Relaxed structures: amorphous SiO2/HfO2 with an oxide layer of 75% Ce and 25% Zr

Each slab has the added oxide between SiO2 below and HfO2 above. Learned potentials melted, quenched and relaxed it. DFT then relaxed only its middle, for up to 12 steps.

A slab (Ce6Hf24O112Si24Zr2), relaxed in r2SCAN:
168
Lattice="10.5 0 0 0 10.5 0 0 0 30" pbc="T T F"
O 0.985 2.749 5.48
O 1.237 5.369 5.606
O 4.037 5.784 5.678
O 2.299 7.861 5.832
O 2.121 0.061 5.854
O 10.129 0.573 5.855
O 9.185 4.072 6.062
Si 1.067 1.28 6.189
O 7.373 2.01 6.242
Si 0.334 4.105 6.177
O 6.572 4.59 6.165
Si 2.515 6.272 6.155
O 6.233 7.219 6.226
O 8.583 8.67 6.159
Si 5.492 5.781 6.492
Si 7.741 3.559 6.693
Si 1.964 9.177 6.729
O 6.373 9.893 6.699
Si 9.562 9.841 6.767
Si 7.108 8.425 6.858
Si 7.122 0.737 7.257
O 0.416 9.106 7.279
O 8.574 0.166 7.784
O 1.441 1.63 7.758
O 0.587 4.054 7.778
O 2.531 6.176 7.772
O 5.068 5.57 8.052
O 2.905 9.26 8.055
O 7.752 3.458 8.349
O 3.155 3.699 8.322
O 7.347 8.009 8.418
O 6.284 1.317 8.513
Si 1.657 3.068 8.494
Si 3.575 5.255 8.607
Si 6.78 2.621 9.412
Si 2.361 9.076 9.546
O 1.379 7.807 9.825
O 5.683 3.68 9.926
Si 7.737 8.418 9.917
O 1.479 10.385 9.945
O 1.349 2.972 10.079
O 3.689 5.334 10.228
O 9.271 7.996 10.213
O 7.584 9.943 10.362
O 3.617 8.975 10.536
O 7.345 1.942 10.807
O 6.655 7.591 10.772
Si 0.2 7.865 10.93
Si 4.752 4.382 11.067
O 5.238 0.387 11.222
Si 6.867 0.472 11.383
Si 1.168 0.068 11.524
Si 0.71 2.89 11.58
O 9.973 3.939 11.65
O 0.208 1.322 11.759
O 8.179 5.756 11.792
O 0.236 6.517 11.832
Si 4.051 9.936 11.765
O 5.627 5.484 11.983
Si 6.83 6.597 11.997
O 0.519 9.117 11.976
O 4.23 3.318 12.107
O 2.673 0.291 12.203
Si 9.64 5.361 12.32
O 1.676 3.167 12.813
O 7.209 0.131 12.948
O 4.48 8.972 12.967
O 6.696 7.369 13.412
O 3.162 6.143 13.803
Ce 3.319 2.265 13.902
O 9.746 5.558 13.903
O 4.914 0.847 14.012
Zr 5.893 9.304 14.29
Ce 5.074 5.801 14.386
O 8.512 3.209 14.499
Ce 1.234 6.785 14.489
Ce 6.895 2.05 14.631
O 5.344 3.606 14.618
O 2.023 1.032 15.155
O 1.299 4.972 15.479
O 5.104 7.839 15.483
O 2.282 8.197 15.776
O 6.855 5.266 15.892
O 6.29 0.072 15.956
Ce 9.052 4.795 15.994
O 10.133 6.937 16.187
O 10.3 9.531 16.157
O 3.889 4.987 16.53
Hf 1.732 10.123 16.457
O 4.713 2.171 16.633
O 7.863 8.129 16.651
Si 9.483 8.308 16.813
O 7.333 2.738 16.866
O 3.834 10.106 16.894
Si 5.077 0.628 16.951
Hf 5.684 4.06 17.038
O 0 3.635 17.27
Hf 2.017 4.511 17.274
Ce 3.955 7.685 17.34
O 1.284 0.581 18.178
O 5.698 6.033 18.207
O 8.659 5.733 18.259
O 2.137 6.084 18.407
O 5.7 0.631 18.483
O 2.206 2.935 18.498
Hf 7.399 7.414 18.502
O 9.463 8.394 18.481
O 5.612 8.496 18.52
O 2.291 8.67 18.475
O 9.071 0.765 18.629
Hf 0.074 2.258 18.757
Zr 7.338 1.998 18.865
O 6.075 3.621 19.006
O 8.768 3.192 19.528
Hf 2.175 10.369 19.948
Hf 1.981 7.337 20.003
Hf 9.34 9.813 20.022
O 0.504 3.875 20.085
Hf 9.301 5.069 20.052
Hf 5.439 5.285 20.096
O 7.537 8.822 20.1
Hf 5.696 9.837 20.1
O 0.681 9.03 20.432
O 3.804 9.272 20.398
Hf 2.384 3.192 20.5
O 4.014 4.041 20.451
O 7.368 6.092 20.511
O 7.176 0.903 20.588
O 0.506 1.187 20.569
O 3.425 1.382 20.584
O 0.282 6.41 20.596
O 3.846 6.59 20.559
O 2.082 5.046 22.227
O 9.088 5.05 22.23
O 5.591 5.051 22.223
O 2.084 10.294 22.226
O 5.593 10.297 22.223
O 9.094 10.297 22.219
O 2.086 2.318 22.425
O 5.589 2.322 22.416
O 9.087 2.324 22.417
O 2.096 7.571 22.422
O 5.596 7.574 22.414
O 9.099 7.572 22.422
Hf 0.335 1.204 22.709
Hf 3.839 1.206 22.711
Hf 7.341 1.206 22.704
Hf 0.345 6.454 22.716
Hf 3.845 6.457 22.709
Hf 7.345 6.457 22.71
Hf 2.087 3.789 23.811
Hf 5.59 3.791 23.805
Hf 9.088 3.79 23.811
Hf 2.097 9.039 23.811
Hf 5.598 9.039 23.806
Hf 9.098 9.042 23.806
O 0.333 2.637 24.237
O 3.841 2.641 24.236
O 7.337 2.64 24.233
O 0.339 5.079 24.188
O 3.838 5.081 24.177
O 7.336 5.082 24.183
O 0.35 7.887 24.243
O 3.852 7.889 24.237
O 7.345 7.89 24.235
O 0.34 10.328 24.18
O 3.842 10.331 24.179
O 7.349 10.331 24.174

A slab (Ce6Hf24O112Si24Zr2), relaxed in r2SCAN:
168
Lattice="10.5 0 0 0 10.5 0 0 0 29" pbc="T T F"
O 5.09 1.649 5.095
O 2.459 2.173 5.11
O 3.092 10.142 5.077
O 7.808 2.2 5.36
O 2.63 7.328 5.384
Si 3.602 1.123 5.58
O 6.095 4.151 5.621
O 10.441 2.784 5.675
O 9.418 0.23 5.838
Si 6.279 2.517 5.811
O 2.141 4.635 5.768
O 0.182 6.115 5.83
Si 3.26 8.761 5.928
Si 1.507 3.139 6.007
Si 9.194 1.832 6.136
Si 1.749 6.162 6.16
O 4.846 8.746 6.151
O 8.343 5.433 6.267
O 9.32 8.074 6.394
Si 6.777 5.261 6.612
O 6.265 6.781 6.567
O 7.219 9.412 6.69
Si 9.443 6.507 6.766
Si 8.832 9.543 6.791
Si 6.088 8.315 7.057
O 3.617 1.126 7.211
O 6.202 2.205 7.41
O 2.619 8.9 7.405
O 1.699 2.822 7.602
O 8.988 1.961 7.761
O 1.749 6.509 7.768
O 6.53 4.688 8.111
Si 3.077 2.262 8.238
O 4.138 3.494 8.338
O 9.324 9.931 8.289
O 9.465 6.393 8.398
Si 5.746 3.326 8.489
Si 2.61 7.685 8.48
O 5.972 8.357 8.69
O 3.969 6.852 8.793
Si 9.243 0.925 8.973
O 3.047 1.361 9.599
O 0.083 1.385 9.746
Si 4.849 7.903 9.717
O 1.615 7.761 9.774
Ce 0.237 5.425 9.894
O 3.753 9.163 9.861
O 8.018 1.072 9.976
O 5.952 3.107 10.073
O 1.578 3.687 10.111
O 5.483 0.457 10.207
Si 3.922 0.218 10.354
Si 0.515 2.601 10.751
Si 6.934 0.407 10.948
O 9.828 3.748 10.873
O 5.183 7.374 11.182
O 3.96 5.111 11.341
O 7.361 9.402 11.255
Si 1.407 8.026 11.379
O 0.077 7.105 11.575
O 1.268 9.601 11.671
O 3.456 0.478 11.9
O 1.147 1.787 12.028
Ce 4.789 3.19 11.958
Si 4.108 6.493 12.113
O 6.673 1.352 12.246
O 2.702 7.43 12.176
Si 1.897 0.399 12.468
Ce 8.487 8.161 12.602
O 9.429 9.704 13.316
O 8.99 2.181 13.376
Si 7.398 2.103 13.544
O 6.472 3.442 13.626
O 3.82 3.572 13.645
O 4.477 6.377 13.655
O 6.754 7.9 13.734
O 1.847 0.174 14.044
Ce 9.848 0.75 14.844
O 7.216 1.071 14.793
Ce 3.063 7.815 14.913
O 4.397 9.728 14.863
O 8.763 7.222 14.968
O 0.887 7.468 14.958
O 10.337 5.107 15.318
Si 7.126 7.476 15.267
Ce 4.939 4.448 15.39
O 4.519 1.804 15.724
O 1.347 2.097 15.689
Si 10.174 6.696 15.668
O 6.455 6.107 15.763
Hf 5.797 0.131 15.895
Hf 2.847 0.722 15.939
O 3.357 5.907 16.002
O 9.21 2.418 16.244
O 6.946 8.843 16.165
O 2.503 9.212 16.334
Hf 0.352 3.614 16.436
O 9.452 10.001 16.425
O 9.871 6.783 17.285
O 4.599 4.253 17.569
O 4.593 10.476 17.588
O 7.036 0.613 17.711
O 1.724 4.349 17.764
O 2.018 0.461 17.931
O 7.196 4.065 17.92
O 4.519 7.548 17.91
Zr 8.34 9.353 17.99
Hf 8.24 2.271 18.052
Hf 3.315 5.789 18.105
O 1.978 7.418 18.081
O 7.474 7.447 18.236
O 9.739 3.802 18.262
Hf 3.195 9.125 18.32
Hf 8.413 5.658 18.421
O 9.51 1.021 18.841
O 9.979 9.041 19.14
Zr 5.673 3.913 19.424
Hf 0.762 0.449 19.46
Hf 5.68 0.507 19.458
Hf 0.595 7.448 19.479
Hf 5.824 7.52 19.501
O 4.668 2.207 19.555
Hf 0.772 4.14 19.56
O 4.668 5.742 19.675
O 9.905 5.819 19.77
O 4.618 9.261 19.84
O 7.165 9.398 19.845
O 7.21 2.266 19.895
O 1.499 2.295 19.959
O 2.006 5.709 19.963
O 7.169 5.7 20.003
O 1.89 9.213 19.975
O 0.74 0.514 21.612
O 5.989 0.509 21.624
O 0.735 4.01 21.613
O 5.985 4.004 21.626
O 0.737 7.512 21.614
O 5.987 7.5 21.626
O 3.269 0.509 21.808
O 8.518 0.507 21.818
O 3.265 4.013 21.81
O 8.512 4.004 21.826
O 3.267 7.511 21.81
O 8.515 7.506 21.821
Hf 2.152 2.26 22.092
Hf 7.401 2.254 22.113
Hf 2.151 5.761 22.094
Hf 7.401 5.755 22.112
Hf 2.152 9.261 22.094
Hf 7.404 9.256 22.108
Hf 4.735 0.507 23.205
Hf 9.993 0.508 23.203
Hf 4.734 4.008 23.207
Hf 9.992 4.005 23.205
Hf 4.734 7.507 23.207
Hf 9.991 7.507 23.204
O 0.788 2.26 23.57
O 3.588 2.26 23.621
O 6.031 2.255 23.585
O 8.845 2.254 23.638
O 0.787 5.758 23.571
O 3.588 5.762 23.626
O 6.031 5.753 23.585
O 8.847 5.758 23.634
O 0.786 9.263 23.569
O 3.587 9.259 23.629
O 6.03 9.257 23.575
O 8.845 9.259 23.634

A slab (Ce6Hf24O112Si24Zr2), relaxed in r2SCAN:
168
Lattice="10.5 0 0 0 10.5 0 0 0 29" pbc="T T F"
O 4.387 8.602 5.103
O 2.157 7.042 5.243
O 7.006 9.18 5.268
O 1.742 9.541 5.321
O 4.971 0.527 5.513
O 9.665 8.575 5.53
Si 2.89 8.423 5.678
Si 5.517 9.542 5.819
O 10.315 5.756 5.922
O 5.868 2.868 5.957
O 2.182 4.626 5.982
O 7.888 6.806 6.026
O 10.125 0.453 6.05
O 8.047 4.34 6.127
Si 8.16 8.385 6.101
Si 0.329 9.527 6.14
Si 1.388 6 6.22
O 3.144 2.26 6.265
Si 4.702 1.822 6.424
O 0.4 2.81 6.441
Si 8.85 5.644 6.591
Si 1.938 3.24 6.745
Si 7.188 3.207 6.849
Si 9.874 1.693 7.022
O 8.286 2.009 7.005
O 3.113 8.473 7.295
O 5.635 9.435 7.433
O 8.072 8.752 7.696
O 0.643 9.047 7.678
O 1.496 6.551 7.751
O 4.987 1.571 8.017
O 8.966 5.626 8.214
Si 1.843 8.073 8.219
O 1.97 3.516 8.33
O 6.578 3.609 8.319
O 10.328 1.296 8.507
Si 6.776 9.222 8.559
Si 5.452 2.707 9.095
O 7.267 0.06 9.29
O 4.242 3.654 9.553
O 6.091 8.291 9.62
Si 8.34 5.609 9.749
Si 2.674 3.35 9.777
O 2.131 8.052 9.775
Si 0.727 1.386 9.874
O 2.337 1.749 9.95
O 6.7 5.831 9.962
O 5.903 1.952 10.448
O 9.016 6.901 10.469
O 0.143 2.684 10.618
O 8.562 4.221 10.579
Si 5.931 7.079 10.631
Si 7.048 0.835 10.676
O 0.69 0.018 10.753
O 4.338 7.035 10.939
O 2.263 4.296 11.027
O 8.378 1.61 11.053
Si 2.909 7.761 11.165
Si 9.238 2.959 11.349
O 6.622 10.271 11.815
O 2.865 9.245 11.858
O 6.666 7.531 12.015
O 10.49 5.298 12.121
O 2.025 6.733 12.05
Si 1.496 10.138 12.134
Si 1.596 5.135 12.261
Ce 9.772 7.295 12.422
Si 6.662 8.974 12.781
O 9.504 2.851 12.934
O 0.492 9.138 12.93
O 1.755 0.898 13.127
O 8.002 8.922 13.667
O 5.331 9.145 13.687
O 1.914 4.613 13.767
Zr 0.207 1.968 14.313
O 0.083 7.002 14.314
O 4.235 3.125 14.675
O 4.195 6.794 14.65
O 6.221 5.032 14.862
Si 4.583 8.325 14.928
O 9.72 0.455 14.998
Ce 3.869 1.187 14.959
O 3.321 9.378 15.164
Ce 0.873 8.844 15.311
O 9.888 3.452 15.463
Zr 4.303 4.957 15.634
O 1.871 1.807 15.68
Ce 0.869 5.205 15.748
Ce 7.723 9.9 15.748
O 6.067 1.141 15.812
Ce 7.888 4.58 15.779
O 5.787 8.36 16.05
O 1.99 7.169 16.059
O 9.33 8.567 16.147
O 9.36 5.936 16.257
O 2.642 4.244 16.775
O 5.2 3.966 17.307
O 3.978 1.451 17.431
O 4.193 6.295 17.524
O 7.854 0.884 17.653
Hf 5.955 2.062 17.678
O 7.74 3.422 17.738
O 7.369 6.212 17.673
O 0.871 8.89 17.668
O 0.455 1.053 17.776
Hf 2.101 2.287 17.769
O 7.53 8.77 17.84
O 0.386 3.618 17.854
Hf 9.222 7.336 17.913
O 0.61 6.387 17.98
O 4.041 8.831 17.958
Hf 2.424 7.464 18.108
Hf 5.775 7.567 18.08
Hf 9.375 2.178 18.289
Hf 4.186 4.762 19.118
O 5.834 0.705 19.218
O 2.343 0.773 19.341
Hf 7.455 4.834 19.322
Hf 0.621 10.089 19.287
Hf 0.624 4.926 19.368
O 9.209 5.898 19.439
Hf 7.631 10.088 19.361
Hf 4.037 10.21 19.358
O 2.508 5.963 19.495
O 2.447 3.439 19.552
O 5.753 6.008 19.564
O 9.395 8.664 19.627
O 9.346 0.723 19.71
O 5.833 3.395 19.71
O 9.3 3.435 19.842
O 2.292 8.735 19.808
O 5.893 8.727 19.789
O 0.597 4.578 21.417
O 4.097 4.579 21.419
O 7.599 4.576 21.418
O 0.605 9.829 21.413
O 4.104 9.824 21.414
O 7.598 9.828 21.416
O 0.598 2.053 21.611
O 4.1 2.051 21.604
O 7.595 2.05 21.609
O 0.594 7.302 21.612
O 4.098 7.299 21.614
O 7.602 7.298 21.606
Hf 2.349 3.168 21.897
Hf 5.847 3.17 21.899
Hf 9.346 3.168 21.899
Hf 2.347 8.415 21.897
Hf 5.851 8.416 21.898
Hf 9.347 8.418 21.897
Hf 0.599 0.581 22.997
Hf 4.101 0.58 22.995
Hf 7.597 0.583 23
Hf 0.593 5.83 23.002
Hf 4.095 5.83 23.004
Hf 7.598 5.832 23.001
O 2.352 1.726 23.421
O 5.846 1.731 23.427
O 9.346 1.731 23.426
O 2.345 4.534 23.373
O 5.845 4.538 23.374
O 9.346 4.538 23.373
O 2.342 6.977 23.427
O 5.851 6.979 23.425
O 9.344 6.982 23.432
O 2.352 9.785 23.368
O 5.851 9.787 23.37
O 9.352 9.791 23.365

A slab (Ce6Hf24O112Si24Zr2), relaxed in r2SCAN:
168
Lattice="10.5 0 0 0 10.5 0 0 0 29" pbc="T T F"
O 1.002 2.716 5.094
O 2.278 7.878 5.116
O 2.104 0.169 5.157
O 9.487 4.816 5.212
O 1.642 5.239 5.223
O 3.65 2.209 5.36
O 10.461 9.365 5.419
Si 0.465 4.179 5.637
Si 2.14 1.703 5.709
Si 1.547 9.244 5.698
O 4.192 6.049 5.802
Si 2.596 6.413 5.821
O 9.032 7.354 5.802
O 7.857 9.764 5.765
O 6.905 5.936 5.86
O 5.622 3.816 5.959
O 6.033 1.217 6.131
Si 8.516 5.862 6.073
Si 9.152 8.893 6.231
Si 4.952 2.414 6.307
Si 5.515 5.344 6.474
Si 6.982 0.121 6.833
O 0.287 3.91 7.227
O 2.01 1.713 7.345
O 1.738 9.137 7.302
O 2.138 6.531 7.376
O 8.753 5.523 7.637
O 6.092 9.52 7.663
O 8.085 0.843 7.817
O 4.447 2.524 7.858
O 9.304 9.105 7.866
O 5.449 5.414 8.11
O 3.814 0.083 8.225
Si 2.284 7.912 8.198
Si 9.769 4.477 8.327
Si 3.244 1.565 8.387
O 3.886 8.082 8.447
Si 4.805 9.402 8.634
Si 8.925 10.362 8.796
O 9.166 3.135 9.02
O 10.196 0.733 9.295
O 1.462 7.747 9.55
O 10.125 5.333 9.696
Si 5.905 5.378 9.672
O 3.205 2.127 9.92
O 7.491 5.679 9.863
Si 9.789 2.101 10.093
O 7.979 9.965 10.055
O 5.421 3.916 10.218
O 5.136 9.248 10.217
O 9.435 7.688 10.425
Si 8.916 6.113 10.51
O 5.2 6.558 10.522
Si 3.971 3.354 10.744
O 3.009 4.665 10.742
Si 0.486 8.028 10.797
O 0.538 2.721 10.906
O 8.678 1.657 11.186
Si 4.949 7.979 11.258
O 0.801 9.508 11.36
Si 7.873 0.275 11.462
O 3.411 7.818 11.84
O 0.862 7.015 12.039
O 6.433 0.653 12.078
O 8.757 5.914 12.103
Hf 2.439 5.808 12.207
O 4.138 2.867 12.29
Si 0.821 2.744 12.503
O 5.976 8.248 12.467
O 8.424 9.858 12.717
O 1.623 1.385 12.985
O 1.428 4.159 13.026
Ce 2.228 9.581 12.966
O 9.896 2.664 13.32
O 4.104 10.299 13.27
Hf 6.272 9.889 13.62
Ce 8.79 7.396 13.662
O 3.376 5.873 13.931
O 0.075 8.955 14.123
Ce 3.987 2.067 14.246
Ce 9.861 0.783 14.443
O 8.778 5.541 14.744
O 7.173 8.349 14.818
O 7.889 0.229 15.1
O 5.513 0.726 15.061
Ce 10.187 4.241 15.229
O 1.073 6.283 15.263
Si 2.723 6.309 15.34
O 0.852 2.337 15.411
O 5.389 3.287 15.41
O 1.884 10.335 15.451
O 8.651 2.713 15.7
O 2.904 7.899 15.693
Hf 0.879 8.504 15.968
Zr 6.859 1.901 16.129
O 9.361 7.681 16.271
O 3.262 2.286 16.507
O 3.401 5.476 16.546
Hf 7.938 9.173 16.583
O 10.194 10.373 16.683
Zr 1.617 1.29 16.854
Hf 4.429 3.82 17.371
O 7.582 0.527 17.628
O 6.381 8.501 17.704
O 5.861 2.408 17.838
O 0.856 7.968 17.887
O 0.174 2.269 17.991
O 0.367 4.932 17.966
O 5.638 5.392 17.966
Ce 4.415 7.423 18.019
Hf 9.642 6.805 18.394
O 8.88 8.886 18.442
O 8.591 4.791 18.543
O 3.27 9.168 18.502
Hf 9.522 0.491 18.708
Si 9.815 3.582 18.756
O 3.13 3.874 18.882
O 8.655 2.408 19.197
O 2.889 6.76 19.436
Hf 6.751 1.613 19.593
Hf 1.773 5.064 19.587
Hf 6.819 5.323 19.595
Hf 1.744 8.572 19.6
O 8.123 6.947 19.706
Hf 7.159 8.848 19.686
O 0.581 10.266 19.759
O 0.364 6.883 20.047
O 5.647 7.089 20.004
O 5.707 10.41 20.016
O 5.999 3.502 20.117
O 0.222 3.742 20.117
O 8.214 0.072 20.152
O 1.612 1.721 21.729
O 6.859 1.717 21.717
O 1.615 5.218 21.735
O 6.862 5.224 21.719
O 1.612 8.714 21.728
O 6.86 8.716 21.723
O 4.332 1.709 21.917
O 9.588 1.719 21.918
O 4.338 5.212 21.926
O 9.589 5.216 21.923
O 4.336 8.71 21.923
O 9.587 8.717 21.917
Hf 0.205 3.467 22.217
Hf 5.448 3.461 22.201
Hf 0.206 6.967 22.214
Hf 5.455 6.962 22.211
Hf 0.203 10.466 22.208
Hf 5.45 10.462 22.206
Hf 2.868 1.709 23.314
Hf 8.115 1.716 23.302
Hf 2.871 5.209 23.319
Hf 8.116 5.216 23.305
Hf 2.868 8.708 23.314
Hf 8.118 8.716 23.305
O 1.576 3.461 23.692
O 4.02 3.456 23.736
O 6.823 3.468 23.668
O 9.264 3.465 23.738
O 1.576 6.968 23.691
O 4.019 6.958 23.741
O 6.825 6.967 23.684
O 9.265 6.968 23.732
O 1.576 10.466 23.68
O 4.019 10.459 23.739
O 6.824 10.472 23.675
O 9.265 10.466 23.731

A slab (Ce6Hf24O112Si24Zr2), relaxed in r2SCAN:
168
Lattice="10.5 0 0 0 10.5 0 0 0 29" pbc="T T F"
O 3.56 4.599 5.047
O 1.228 3.155 5.25
O 6.222 5.467 5.301
O 5.62 2.829 5.373
O 1.014 5.761 5.4
O 0.452 0.403 5.645
Si 5.069 4.354 5.694
Si 2.032 4.522 5.699
O 8.871 6.285 5.715
O 6.392 0.08 5.758
O 6.923 8.059 5.823
O 0.21 8.219 5.905
Si 7.275 6.494 6.056
Si 0.953 1.858 6.211
Si 10.4 6.647 6.201
Si 6.131 1.59 6.325
Si 7.186 9.444 6.637
Si 10.399 9.663 6.577
O 8.786 9.761 6.748
O 2.431 1.623 6.821
O 7.603 1.926 6.885
O 10.278 2.245 7.265
O 4.848 4.446 7.301
O 2.263 4.556 7.311
O 5.017 1.381 7.479
O 8.531 4.134 7.64
O 7.056 6.276 7.648
Si 8.781 2.547 7.772
O 0.083 6.417 7.811
Si 3.51 1.493 8.013
O 0.661 9.747 8.023
O 6.623 9.384 8.172
Si 3.548 4.322 8.27
Si 7.683 5.137 8.579
O 3.064 0.186 8.822
O 3.448 2.837 8.917
O 8.612 2.018 9.284
Si 1.554 10.279 9.267
O 3.601 5.476 9.351
Si 10.443 5.938 9.379
O 4.813 7.946 9.47
O 6.557 4.528 9.563
O 8.856 5.669 9.59
Si 5.952 9.127 9.626
O 0.77 0.95 10.067
O 0.942 4.832 10.055
O 0.285 7.301 10.18
Si 4.237 6.687 10.264
O 5.313 10.447 10.316
O 1.953 9.221 10.39
O 7.093 8.581 10.67
Si 8.353 1.952 10.87
O 2.854 6.97 11.107
Si 1.491 7.856 11.054
Si 6.138 4.426 11.178
O 5.198 5.903 11.234
O 7.036 2.774 11.299
O 7.889 0.467 11.354
O 4.744 3.488 11.447
Si 0.609 1.436 11.626
Ce 2.616 4.361 11.562
O 9.72 2.302 11.666
Si 7.59 9.462 11.942
O 1.863 2.379 12.008
Ce 5.392 1.258 12.055
O 7.111 4.97 12.362
O 0.947 8.066 12.532
O 8.951 8.872 12.549
O 0.424 0.168 12.639
Si 10.442 9.181 13.12
O 6.443 9.707 13.063
O 3.043 5.404 13.325
O 5.079 1.708 13.931
Hf 7.024 5.448 14.24
O 5.314 6.721 14.209
O 3.089 8.06 14.236
Si 3.695 6.546 14.31
O 10.453 8.935 14.697
O 8.786 4.58 14.818
O 5.965 4.127 15.13
O 7.691 7.184 15.204
Ce 6.01 8.826 15.337
O 1.074 2.563 15.698
O 3.275 6.184 15.848
Zr 5.404 2.373 15.893
Ce 9.416 3.1 16.009
O 5.762 0.212 16.149
O 3.351 0.984 16.214
O 7.514 2.049 16.232
Hf 9.299 8.018 16.168
Ce 2.037 8.285 16.189
O 0.356 6.648 16.366
O 7.941 9.526 16.409
Si 2.421 2.287 16.538
O 3.644 3.393 16.522
O 4.231 8.736 16.753
O 0.069 9.259 17.196
Hf 7.468 0.548 17.774
Ce 3.971 5.434 17.805
O 9.419 1.776 17.948
O 9.148 4.486 17.91
Hf 4.261 10.451 17.89
O 5.518 1.677 18.016
O 5.998 4.238 17.997
O 1.937 4.521 18.048
O 1.877 1.923 18.073
O 5.845 6.827 18.098
O 8.968 7.099 18.091
O 2.264 9.828 18.127
O 2.151 7.109 18.153
Hf 0.444 5.789 18.308
Zr 0.402 0.287 18.536
Hf 7.44 5.596 18.566
O 6.17 9.672 18.56
O 8.826 10.037 18.994
Hf 5.628 2.94 19.639
O 3.934 4.207 19.645
Hf 9.193 3.044 19.667
Hf 2.151 3.151 19.692
Hf 5.579 8.101 19.675
Hf 9.306 8.305 19.745
Hf 2.317 8.389 19.712
O 4.032 9.447 19.754
O 7.423 1.745 19.917
O 0.334 4.242 19.869
O 0.384 6.918 20.049
O 0.557 9.428 20.038
O 3.898 1.766 20.131
O 7.535 4.326 20.051
O 3.926 6.943 20.117
O 7.463 7.144 20.139
O 0.383 1.694 20.168
O 2.176 2.852 21.791
O 5.679 2.856 21.788
O 9.17 2.859 21.792
O 2.192 8.101 21.784
O 5.685 8.105 21.784
O 9.178 8.106 21.791
O 2.181 0.326 21.98
O 5.685 0.329 21.979
O 9.183 0.329 21.983
O 2.184 5.574 21.984
O 5.684 5.577 21.986
O 9.184 5.58 21.994
Hf 0.432 1.442 22.273
Hf 3.933 1.443 22.269
Hf 7.432 1.448 22.271
Hf 0.437 6.69 22.274
Hf 3.936 6.692 22.27
Hf 7.433 6.696 22.276
Hf 2.182 4.106 23.377
Hf 5.681 4.106 23.376
Hf 9.18 4.107 23.381
Hf 2.187 9.354 23.369
Hf 5.685 9.357 23.369
Hf 9.184 9.359 23.374
O 0.426 2.81 23.747
O 3.931 2.812 23.744
O 7.425 2.814 23.749
O 0.441 8.06 23.741
O 3.94 8.063 23.742
O 7.43 8.065 23.748
O 0.434 0.001 23.8
O 3.933 0.005 23.794
O 7.436 0.008 23.797
O 0.436 5.252 23.806
O 3.93 5.256 23.802
O 7.431 5.257 23.806
